Relaxed crystal structures

La2NiO4 (P42/ncm), relaxed in r2SCAN:
{"group": "P4_2/ncm", "origin": 2, "cell": {"a": 5.521, "c": 12.449}, "sites": [["La", "8i", 0.0094, 0.0094, 0.1363], ["Ni", "4c", 0, 0, 0.5], ["O", "4a", 0.75, 0.25, 0], ["O", "4e", 0.25, 0.25, 0.4829], ["O", "8i", 0.0345, 0.0345, 0.6772]]}
